Relaxed point defects in LiYGe (P-62m)

Each is one defect in a periodic cell, named by the atoms that it adds and removes. Nearby atoms may have rearranged, and its site needn't be the most stable one. Unless it was free, the lattice is the bulk crystal's, which may come from another functional.

One Li vacancy (Ge18Li17Y18), relaxed in PBEsol:
53
Lattice="3.4915 -6.0475 8.4319 -6.983 0 8.4319 -3.4915 -6.0475 -8.4319" pbc="T T T"
Ge -3.511 -6.047 -6.293
Li -4.33 -7.45 -4.186
Li -1.876 -6.047 -4.204
Li -4.33 -4.645 -4.186
Y -1.997 -8.631 -2.107
Ge -3.512 -6.047 -2.091
Y -1.997 -3.464 -2.107
Y -6.544 -6.047 -2.033
Li -0.76 -10.717 0
Ge -3.475 -10.083 0
Li -4.303 -7.469 0.005
Li -1.869 -6.047 0.005
Li -4.303 -4.626 0.005
Ge -3.475 -2.012 0
Li -0.76 -1.378 0
Y -6.529 -6.047 2.048
Y -5.49 -9.523 2.111
Y -1.998 -8.639 2.111
Ge -3.507 -6.047 2.106
Y 0.522 -6.047 2.105
Y -1.998 -3.456 2.111
Y -5.49 -2.572 2.111
Ge -3.499 -10.085 4.231
Ge -6.985 -8.058 4.211
Ge 0.004 -8.07 4.209
Li -4.319 -7.455 4.212
Li -1.866 -6.047 4.209
Li -4.319 -4.64 4.212
Ge -6.985 -4.037 4.211
Ge 0.004 -4.025 4.209
Ge -3.499 -2.01 4.231
Y -5.503 -9.541 6.34
Y -1.999 -8.618 6.324
Y -6.461 -6.047 6.324
Ge -3.495 -6.047 6.319
Y 0.54 -6.047 6.322
Y -1.999 -3.477 6.324
Y -5.503 -2.554 6.34
Ge -3.452 -10.018 8.434
Ge -6.978 -8.067 8.434
Li -4.297 -7.453 8.432
Li -1.857 -6.047 8.429
Li -4.297 -4.642 8.432
Ge -6.978 -4.028 8.434
Ge -3.452 -2.077 8.434
Y -5.502 -9.554 10.522
Ge -3.49 -6.047 10.537
Y 0.53 -6.047 10.541
Y -5.502 -2.541 10.522
Li -4.316 -7.465 12.626
Li -1.868 -6.047 12.647
Li -4.316 -4.63 12.626
Ge -3.498 -6.047 14.731

One Y vacancy (Ge18Li18Y17), relaxed in PBEsol:
53
Lattice="3.4915 -6.0475 8.4319 -6.983 0 8.4319 -3.4915 -6.0475 -8.4319" pbc="T T T"
Ge -3.584 -6.047 -6.326
Li -4.292 -7.441 -4.216
Li -4.292 -4.654 -4.216
Y -1.974 -8.612 -2.094
Y -6.472 -6.047 -2.106
Ge -3.491 -6.047 -2.1
Y -1.974 -3.483 -2.094
Li -0.798 -10.696 -0.005
Ge -3.482 -10.074 -0.005
Li -1.8 -6.047 -0.017
Ge -3.482 -2.021 -0.005
Li -0.798 -1.399 -0.005
Li -4.303 -7.414 0.056
Li -8.758 -6.047 0.078
Li -4.303 -4.681 0.056
Y -5.483 -9.42 2.105
Y -1.952 -8.66 2.109
Ge -3.245 -6.047 2.106
Y 0.52 -6.047 2.112
Y -1.952 -3.434 2.109
Y -5.483 -2.674 2.105
Li -8.756 -6.047 4.147
Ge -3.484 -10.077 4.205
Ge -6.971 -8.078 4.249
Ge 0.047 -8.084 4.217
Li -4.29 -7.419 4.162
Li -1.794 -6.047 4.23
Li -4.29 -4.676 4.162
Ge -6.971 -4.017 4.249
Ge 0.047 -4.01 4.217
Ge -3.484 -2.018 4.205
Y -5.471 -9.505 6.316
Y -1.971 -8.654 6.318
Y -6.425 -6.047 6.321
Ge -3.457 -6.047 6.312
Y 0.537 -6.047 6.325
Y -1.971 -3.441 6.318
Y -5.471 -2.59 6.316
Ge -3.484 -10.057 8.397
Ge -6.932 -8.077 8.449
Li -4.275 -7.459 8.449
Li -1.85 -6.047 8.428
Li -4.275 -4.636 8.449
Ge -6.932 -4.018 8.449
Ge -3.484 -2.038 8.397
Y -5.439 -9.614 10.543
Ge -3.438 -6.047 10.538
Y 0.455 -6.047 10.537
Y -5.439 -2.481 10.543
Li -4.282 -7.461 12.633
Li -1.859 -6.047 12.643
Li -4.282 -4.634 12.633
Ge -3.47 -6.047 14.758

One Ge vacancy (Ge17Li18Y18), relaxed in PBEsol:
53
Lattice="3.4915 -6.0475 8.4319 -6.983 0 8.4319 -3.4915 -6.0475 -8.4319" pbc="T T T"
Li -4.323 -7.488 -4.273
Li -1.828 -6.047 -4.273
Li -4.323 -4.607 -4.273
Ge -3.492 -6.047 -2.206
Y -2.005 -8.622 -2.129
Y -6.464 -6.047 -2.129
Y -2.005 -3.473 -2.129
Ge -3.49 -10.072 0.004
Ge -6.978 -8.059 0.004
Ge -0.007 -8.061 0.004
Li -4.302 -7.452 -0.035
Li -1.87 -6.047 -0.035
Li -4.302 -4.643 -0.035
Ge -6.978 -4.036 0.004
Ge -0.007 -4.034 0.004
Ge -3.49 -2.023 0.004
Li -0.832 -10.653 0.054
Li -8.81 -6.047 0.054
Li -0.832 -1.442 0.054
Y -5.496 -9.519 2.108
Y -2.032 -8.575 2.104
Y -6.41 -6.047 2.104
Ge -3.492 -6.047 2.086
Y 0.517 -6.047 2.108
Y -2.032 -3.52 2.104
Y -5.496 -2.576 2.108
Ge -3.495 -10.074 4.211
Ge -6.976 -8.064 4.211
Ge -0.003 -8.057 4.211
Li -4.303 -7.453 4.221
Li -1.868 -6.047 4.221
Li -4.303 -4.642 4.221
Ge -6.976 -4.031 4.211
Ge -0.003 -4.038 4.211
Ge -3.495 -2.021 4.211
Y -5.492 -9.512 6.344
Y -2.007 -8.619 6.321
Y -6.461 -6.047 6.321
Ge -3.492 -6.047 6.318
Y 0.509 -6.047 6.344
Y -2.007 -3.476 6.321
Y -5.492 -2.583 6.344
Li -4.295 -7.438 8.416
Li -1.885 -6.047 8.416
Li -4.295 -4.656 8.416
Y -5.434 -9.412 10.54
Y 0.393 -6.047 10.54
Y -5.434 -2.683 10.54
Ge -3.492 -6.047 10.559
Li -4.295 -7.438 12.692
Li -1.885 -6.047 12.692
Li -4.295 -4.656 12.692
Ge -3.492 -6.047 14.855
